Relaxed structures: Pnma Sb2S3(100) on Fm-3m RbI(100)

3 cells of Sb2S3(100) on 5 of RbI(100), with [010] along [01-3]; the film is strained by +3.1% and +0.4% in the plane and −0.6% along its normal. The learned potential PET-MAD placed the film on the substrate, for up to three pairs of terminations. DFT then relaxed up to 6 Å on each side of the interface, with the rest of the substrate held and the rest of the film rigid, and the same atoms of each slab alone.

The interface (25 I, 25 Rb, 72 S and 48 Sb atoms), relaxed in r2SCAN+rVV10:
170
Lattice="5.1726 10.3452 0 -10.3452 5.1726 0 0 0 53.76" pbc="T T F"
Rb 0.001 0.005 7.406
I -2.587 2.59 7.382
Rb -5.171 5.177 7.406
Rb 0.001 5.177 7.406
I -7.759 7.763 7.382
I -2.587 7.763 7.382
I 2.586 7.763 7.382
Rb -5.171 10.35 7.406
Rb 0.001 10.35 7.406
I -2.587 12.936 7.382
Rb -2.576 2.596 11.044
Rb -7.748 7.769 11.044
Rb -2.576 7.769 11.044
Rb 2.597 7.769 11.044
Rb -2.576 12.942 11.044
I -0.005 0.002 11.052
I -5.178 5.175 11.052
I -0.005 5.175 11.052
I -5.178 10.347 11.052
I -0.005 10.347 11.052
Rb 0 0 14.709
I -2.586 2.586 14.709
Rb -5.173 5.173 14.709
Rb 0 5.173 14.709
I -7.759 7.759 14.709
I -2.586 7.759 14.709
I 2.586 7.759 14.709
Rb -5.173 10.345 14.709
Rb 0 10.345 14.709
I -2.586 12.931 14.709
Rb 2.537 7.774 18.237
Rb -2.611 2.586 18.35
I -10.342 5.173 18.336
Rb -7.769 7.778 18.255
I -5.145 10.36 18.305
I -5.179 5.196 18.441
I -0.021 5.158 18.43
Rb -2.569 7.752 18.546
I -0.048 10.37 18.508
Rb -2.577 12.962 18.452
I 2.526 7.758 21.711
I -7.619 7.674 21.798
Rb -5.254 10.388 21.816
Rb 5.001 10.417 21.914
I -2.635 2.676 21.959
Rb -5.115 5.164 22.117
Rb 0.051 5.151 22.199
Rb 0.069 10.311 22.329
I -2.663 12.941 22.394
I -2.666 7.85 22.479
S 0.854 1.782 24.815
S -7.735 10.34 24.776
S -5.895 13.833 24.864
Sb -7.147 7.919 25.338
Sb -8.716 4.38 25.495
Sb -5.198 11.319 25.506
S -2.512 1.264 25.567
S -0.839 4.781 25.572
S 0.978 8.212 25.559
S -6.125 5.269 26.537
S -4.471 8.791 26.489
S -2.836 12.247 26.484
Sb -0.637 2.517 26.708
Sb 1.099 5.957 26.688
Sb 2.861 9.401 26.748
Sb -4.989 2.555 27.421
Sb -3.322 6.036 27.387
Sb -1.505 9.426 27.408
S -7.8 8.237 27.708
S -6.098 11.707 27.717
S -9.485 4.851 27.781
S -2.996 3.708 28.428
S -1.209 7.147 28.414
S 0.526 10.559 28.449
Sb -7.094 5.788 28.727
Sb -5.354 9.195 28.741
Sb -3.621 12.656 28.809
S -4.58 6.718 29.408
S -2.876 10.139 29.38
S -1.191 13.519 29.407
S -0.334 2.387 30.426
S 1.39 5.835 30.426
S 3.114 9.284 30.426
Sb -2.765 1.471 31.072
Sb -1.041 4.92 31.072
Sb 0.683 8.368 31.072
S -8.998 4.561 31.33
S -7.274 8.009 31.33
S -5.55 11.458 31.33
S -3.501 3.967 32.146
S -1.777 7.415 32.146
S -0.053 10.864 32.146
Sb -9.28 6.856 32.388
Sb -7.556 10.304 32.388
Sb -5.832 13.753 32.388
Sb -6.48 3.319 33.094
Sb -4.756 6.767 33.094
Sb -3.032 10.216 33.094
S -1.905 1.027 33.334
S -0.181 4.476 33.334
S 1.544 7.924 33.334
S -6.752 5.61 34.157
S -5.028 9.058 34.157
S -3.304 12.507 34.157
Sb -2.653 3.517 34.414
Sb -0.928 6.966 34.414
Sb 0.796 10.414 34.414
S -5.077 2.612 35.055
S -3.353 6.061 35.055
S -1.629 9.509 35.055
S -9.384 6.921 36.112
S -7.66 10.37 36.112
S -5.936 13.818 36.112
Sb -8.682 4.38 36.758
Sb -6.958 7.828 36.758
Sb -5.234 11.276 36.758
S -2.44 1.302 37.015
S -0.715 4.751 37.015
S 1.009 8.199 37.015
S -6.214 5.33 37.831
S -4.49 8.778 37.831
S -2.766 12.227 37.831
Sb -0.436 2.457 38.075
Sb 1.288 5.905 38.075
Sb 3.013 9.354 38.075
Sb -4.962 2.541 38.781
Sb -3.237 5.989 38.781
Sb -1.513 9.437 38.781
S -9.536 4.832 39.023
S -7.811 8.28 39.023
S -6.087 11.729 39.023
S -2.962 3.695 39.841
S -1.237 7.144 39.841
S 0.487 10.592 39.841
Sb -7.072 5.77 40.094
Sb -5.348 9.219 40.094
Sb -3.624 12.667 40.094
S -6.364 3.248 40.744
S -4.64 6.697 40.744
S -2.916 10.145 40.744
S -0.264 2.341 41.749
S 1.46 5.789 41.749
S 3.185 9.237 41.749
Sb -2.734 1.408 42.404
Sb -1.01 4.857 42.404
Sb 0.714 8.305 42.404
S -8.945 4.53 42.754
S -7.221 7.978 42.754
S -5.497 11.427 42.754
S -3.423 3.922 43.442
S -1.698 7.37 43.442
S 0.026 10.818 43.442
Sb -9.287 6.856 43.754
Sb -7.563 10.305 43.754
Sb -5.839 13.753 43.754
Sb -6.601 3.362 44.514
Sb -4.877 6.81 44.514
Sb -3.153 10.259 44.514
S -1.84 0.975 44.647
S -0.116 4.423 44.647
S 1.608 7.872 44.647
Sb -2.653 3.533 45.716
S -6.749 5.589 45.668
Sb -0.928 6.981 45.716
S -5.025 9.038 45.668
Sb 0.796 10.43 45.716
S -3.301 12.486 45.668
S -5.024 2.568 46.373
S -3.299 6.016 46.373
S -1.575 9.465 46.373

The strained slab of Pnma Sb2S3(100) alone (72 S and 48 Sb atoms), relaxed in r2SCAN+rVV10:
120
Lattice="5.1726 10.3452 0 -10.3452 5.1726 0 0 0 35.84" pbc="T T F"
S -9.386 6.909 7.128
S -7.661 10.357 7.126
S -5.937 13.807 7.127
Sb -8.732 4.427 7.79
Sb -7.008 7.875 7.791
Sb -5.285 11.324 7.791
S -2.49 1.307 7.865
S -0.766 4.753 7.865
S 0.959 8.202 7.866
S -6.2 5.316 8.853
S -4.475 8.764 8.853
S -2.752 12.213 8.852
Sb -0.595 2.513 9.004
Sb 1.13 5.961 9.003
Sb 2.853 9.411 9.003
Sb -4.984 2.554 9.756
Sb -3.258 6.002 9.754
Sb -1.535 9.451 9.753
S -9.502 4.813 10.062
S -7.778 8.26 10.064
S -6.053 11.71 10.064
S -2.935 3.684 10.767
S -1.211 7.133 10.766
S 0.512 10.581 10.768
Sb -7.067 5.749 11.106
Sb -5.343 9.198 11.105
Sb -3.619 12.647 11.105
S -6.32 3.221 11.75
S -4.595 6.67 11.748
S -2.872 10.119 11.747
S -0.342 2.391 12.765
S 1.382 5.839 12.765
S 3.106 9.288 12.765
Sb -2.773 1.475 13.411
Sb -1.048 4.923 13.411
Sb 0.676 8.372 13.411
S -9.006 4.565 13.67
S -7.282 8.013 13.67
S -5.557 11.462 13.67
S -3.509 3.971 14.485
S -1.784 7.419 14.485
S -0.06 10.868 14.485
Sb -9.287 6.86 14.728
Sb -7.563 10.308 14.728
Sb -5.839 13.757 14.728
Sb -6.488 3.323 15.433
Sb -4.764 6.771 15.433
Sb -3.039 10.22 15.433
S -1.912 1.031 15.674
S -0.188 4.48 15.674
S 1.536 7.928 15.674
S -6.76 5.614 16.497
S -5.036 9.062 16.497
S -3.312 12.511 16.497
Sb -2.66 3.521 16.753
Sb -0.936 6.97 16.753
Sb 0.788 10.418 16.753
S -5.085 2.616 17.394
S -3.36 6.065 17.394
S -1.636 9.513 17.394
S -9.392 6.925 18.452
S -7.668 10.374 18.452
S -5.944 13.822 18.452
Sb -8.69 4.383 19.098
Sb -6.966 7.832 19.098
Sb -5.241 11.28 19.098
S -2.447 1.306 19.355
S -0.723 4.755 19.355
S 1.001 8.203 19.355
S -6.222 5.334 20.17
S -4.498 8.782 20.17
S -2.774 12.23 20.17
Sb -0.443 2.461 20.415
Sb 1.281 5.909 20.415
Sb 3.005 9.357 20.415
Sb -4.969 2.545 21.12
Sb -3.245 5.993 21.12
Sb -1.521 9.441 21.12
S -9.543 4.836 21.362
S -7.819 8.284 21.362
S -6.095 11.733 21.362
S -2.969 3.699 22.181
S -1.245 7.148 22.181
S 0.479 10.596 22.181
Sb -7.08 5.774 22.433
Sb -5.355 9.223 22.433
Sb -3.631 12.671 22.433
S -6.372 3.252 23.083
S -4.647 6.7 23.083
S -2.923 10.149 23.083
S -0.271 2.344 24.089
S 1.453 5.793 24.089
S 3.177 9.241 24.089
Sb -2.742 1.412 24.744
Sb -1.017 4.861 24.744
Sb 0.707 8.309 24.744
S -8.953 4.534 25.093
S -7.228 7.982 25.093
S -5.504 11.43 25.093
S -3.43 3.925 25.782
S -1.706 7.374 25.782
S 0.018 10.822 25.782
Sb -9.295 6.86 26.093
Sb -7.571 10.308 26.093
Sb -5.847 13.757 26.093
Sb -6.609 3.366 26.853
Sb -4.884 6.814 26.853
Sb -3.16 10.263 26.853
S -1.848 0.979 26.986
S -0.124 4.427 26.986
S 1.6 7.876 26.986
S -6.757 5.593 28.007
S -5.033 9.042 28.007
S -3.309 12.49 28.007
Sb -2.66 3.537 28.056
Sb -0.936 6.985 28.056
Sb 0.788 10.433 28.056
S -5.031 2.572 28.712
S -3.307 6.02 28.712
S -1.583 9.469 28.712
